Relaxed point defects in ZrTi3N (Pm-3m)

Each is one defect in a periodic cell, named by the atoms that it adds and removes. Nearby atoms may have rearranged, and its site needn't be the most stable one. Unless it was free, the lattice is the bulk crystal's, which may come from another functional.

Cu in place of one Zr atom (CuN10Ti30Zr9), relaxed in r2SCAN:
50
Lattice="8.477 0 -4.2385 4.2385 0 8.477 0 -8.477 4.2385" pbc="T T T"
Ti 8.484 -2.078 -2.164
N 6.381 -2.099 -2.139
Ti 6.397 -6.375 0.006
Zr 4.243 -4.236 0.002
Zr 8.491 -4.176 -0.004
Ti 6.382 -2.108 -0.012
Zr 8.493 -0.002 0.049
Ti 6.408 -8.472 2.075
N 2.106 -6.372 2.143
Ti 4.243 -6.36 2.121
N 6.385 -6.372 2.099
Ti 8.485 -6.377 2.083
Ti 2.11 -4.234 2.12
Ti 6.371 -4.244 2.116
N 2.104 -2.097 2.097
Ti 4.229 -2.119 2.097
N 6.363 -2.122 2.124
Ti 8.499 -2.108 2.15
N 10.626 -2.099 2.143
Cu 0.006 -8.474 4.24
Zr 4.292 -8.474 4.223
Ti 2.088 -6.376 4.236
Ti 6.386 -6.354 4.225
Ti 10.596 -6.38 4.242
Zr 4.23 -4.235 4.239
Zr 8.495 -4.237 4.242
Ti 2.13 -2.092 4.239
Ti 10.637 -2.096 4.245
Ti 6.338 -2.118 4.255
Ti 2.086 -8.474 6.302
N 2.1 -6.373 6.338
Ti 4.227 -6.365 6.331
Ti 6.363 -8.474 6.36
Ti 10.64 -8.474 6.418
Ti 8.497 -6.353 6.382
N 10.623 -6.373 6.383
N 6.363 -6.348 6.357
Ti 2.124 -4.236 6.36
Ti 6.353 -4.227 6.364
Ti 10.615 -4.237 6.361
Ti 4.241 -2.094 6.398
N 6.341 -2.099 6.382
Ti 8.482 -2.112 6.359
Zr 4.232 -8.469 8.432
Zr 8.434 -8.475 8.495
Ti 6.344 -6.363 8.493
Zr 4.234 -4.295 8.485
Ti 6.328 -2.097 8.475
Ti 6.317 -8.476 10.643
Ti 4.242 -6.394 10.645

Cu in place of one Ti atom (CuN10Ti29Zr10), relaxed in r2SCAN:
50
Lattice="8.477 0 -4.2385 4.2385 0 8.477 0 -8.477 4.2385" pbc="T T T"
Ti 8.476 -2.159 -2.115
N 6.36 -2.127 -2.115
Ti 6.395 -0.021 -2.104
Zr 8.465 -8.474 0.018
Ti 6.395 -6.36 -0.01
Zr 4.263 -4.253 0.028
Zr 8.465 -4.252 0.019
Ti 6.377 -2.115 0.006
Ti 4.212 -6.361 2.136
N 6.434 -6.356 2.127
Cu 8.477 -6.358 2.119
Ti 2.103 -4.246 2.123
Ti 6.393 -4.211 2.134
Ti 10.559 -4.217 2.104
N 2.12 -2.137 2.112
Ti 4.239 -2.119 2.119
N 6.357 -2.102 2.126
Ti 8.478 -2.08 2.115
N 10.594 -2.112 2.115
Ti 2.084 -0.028 2.104
Zr 8.489 -8.464 4.219
Zr 4.238 -8.449 4.237
Ti 2.073 -6.36 4.215
Ti 10.559 -6.356 4.249
Zr 4.239 -4.267 4.24
Zr 8.489 -4.241 4.221
Ti 2.1 -2.123 4.232
Ti 6.368 -2.112 4.242
Ti 10.596 -2.119 4.239
Ti 6.404 -6.355 4.262
N 2.043 -6.36 6.35
Ti 4.265 -6.355 6.341
Ti 6.374 -8.469 6.354
Ti 10.606 -8.474 6.355
N 6.37 -6.353 6.368
Ti 8.489 -6.365 6.385
N 10.596 -6.358 6.358
Ti 6.386 -4.235 6.352
Ti 10.587 -4.241 6.36
Ti 4.234 -2.123 6.353
N 6.358 -2.119 6.358
Ti 8.482 -2.115 6.363
Ti 6.33 -0.004 6.364
Zr 4.214 -8.463 8.449
Zr 4.214 -4.257 8.447
Zr 8.501 -8.459 8.507
Ti 6.358 -6.358 8.477
Ti 6.347 -2.126 8.474
Ti 4.227 -6.35 10.569
N 6.346 -6.363 10.586

Cu in place of one N atom (CuN9Ti30Zr10), relaxed in r2SCAN:
50
Lattice="8.477 0 -4.2385 4.2385 0 8.477 0 -8.477 4.2385" pbc="T T T"
Ti 8.467 -2.203 -2.101
N 6.372 -2.11 -2.087
Ti 6.321 -0.019 -2.066
Ti 6.395 -2.103 0.019
Ti 6.326 -6.356 0.095
Zr 8.601 -4.359 0.181
Ti 4.155 -6.379 2.072
Ti 2.089 -4.329 2.052
Ti 10.603 -3.871 2.144
N 2.099 -2.338 2.11
Ti 4.236 -2.186 2.107
N 6.358 -2.119 2.119
Ti 8.48 -2.052 2.132
N 10.617 -1.9 2.129
Ti 2.113 -0.368 2.094
Ti 6.414 -0.024 2.087
N 6.163 -6.355 2.177
Ti 8.14 -6.336 2.163
Ti 6.302 -4.214 2.152
Ti 2.113 -6.391 3.903
Zr 8.627 -8.355 4.115
Zr 8.611 -4.286 4.139
Ti 6.358 -6.358 4.239
Ti 2.119 -2.119 4.239
Ti 6.321 -2.136 4.22
Zr 4.104 -8.43 4.338
Ti 10.641 -2.052 4.277
Zr 8.472 -0.025 4.259
Zr 0.124 -8.352 4.408
Zr 4.089 -4.36 4.362
Ti 10.603 -6.324 4.574
Ti 4.575 -6.38 6.314
N 6.552 -6.36 6.3
Ti 6.395 -4.219 6.305
N 6.344 -2.129 6.325
Ti 4.248 -2.036 6.339
Ti 6.325 -0.042 6.293
Ti 10.627 -8.387 6.425
Cu 2.119 -6.358 6.358
Ti 8.56 -6.337 6.405
Ti 10.629 -4.197 6.422
Ti 8.477 -2.119 6.358
N 10.653 -6.295 6.555
Zr 4.114 -8.357 8.296
Zr 4.114 -4.364 8.308
Ti 6.389 -6.359 8.382
Ti 6.313 -2.187 8.438
Zr 8.482 -4.213 8.456
N 6.301 -6.42 10.399
Ti 4.239 -6.358 10.596

One N vacancy (N9Ti30Zr10), relaxed in r2SCAN:
49
Lattice="8.477 0 -4.2385 4.2385 0 8.477 0 -8.477 4.2385" pbc="T T T"
Ti 8.473 -2.165 -2.113
N 6.364 -2.115 -2.099
Ti 6.338 -0.004 -2.09
Ti 6.343 -6.355 0.045
Ti 6.376 -2.113 0.012
Zr 8.537 -4.295 0.092
Ti 4.198 -6.365 2.111
N 6.266 -6.355 2.146
Ti 8.327 -6.347 2.134
Ti 2.101 -4.285 2.093
Ti 6.334 -4.232 2.141
Ti 10.599 -4.06 2.133
N 2.108 -2.232 2.111
Ti 4.231 -2.155 2.116
N 6.358 -2.119 2.119
Ti 8.484 -2.083 2.122
N 10.608 -2.006 2.127
Ti 2.116 -0.178 2.105
Ti 6.382 -0.007 2.098
Ti 2.116 -6.366 4.092
Zr 8.549 -8.421 4.172
Ti 6.358 -6.358 4.239
Zr 8.549 -4.266 4.183
Ti 2.119 -2.119 4.239
Ti 6.34 -2.125 4.227
Zr 8.474 -0.008 4.248
Zr 0.066 -8.415 4.325
Zr 4.167 -8.45 4.294
Zr 4.166 -4.295 4.305
Ti 10.617 -2.081 4.258
Ti 10.599 -6.35 4.385
Ti 4.389 -6.368 6.343
N 6.449 -6.36 6.331
Ti 6.378 -4.235 6.328
N 6.352 -2.123 6.337
Ti 6.342 -0.014 6.333
Ti 10.614 -8.431 6.384
Ti 8.517 -6.351 6.366
N 10.622 -6.33 6.449
Ti 10.612 -4.225 6.383
Ti 4.243 -2.073 6.351
Ti 8.477 -2.119 6.358
Zr 4.178 -8.42 8.385
Ti 6.372 -6.36 8.432
Zr 4.172 -4.3 8.391
Zr 8.48 -4.23 8.468
Ti 6.337 -2.158 8.457
N 6.332 -6.385 10.506
Ti 4.239 -6.358 10.596
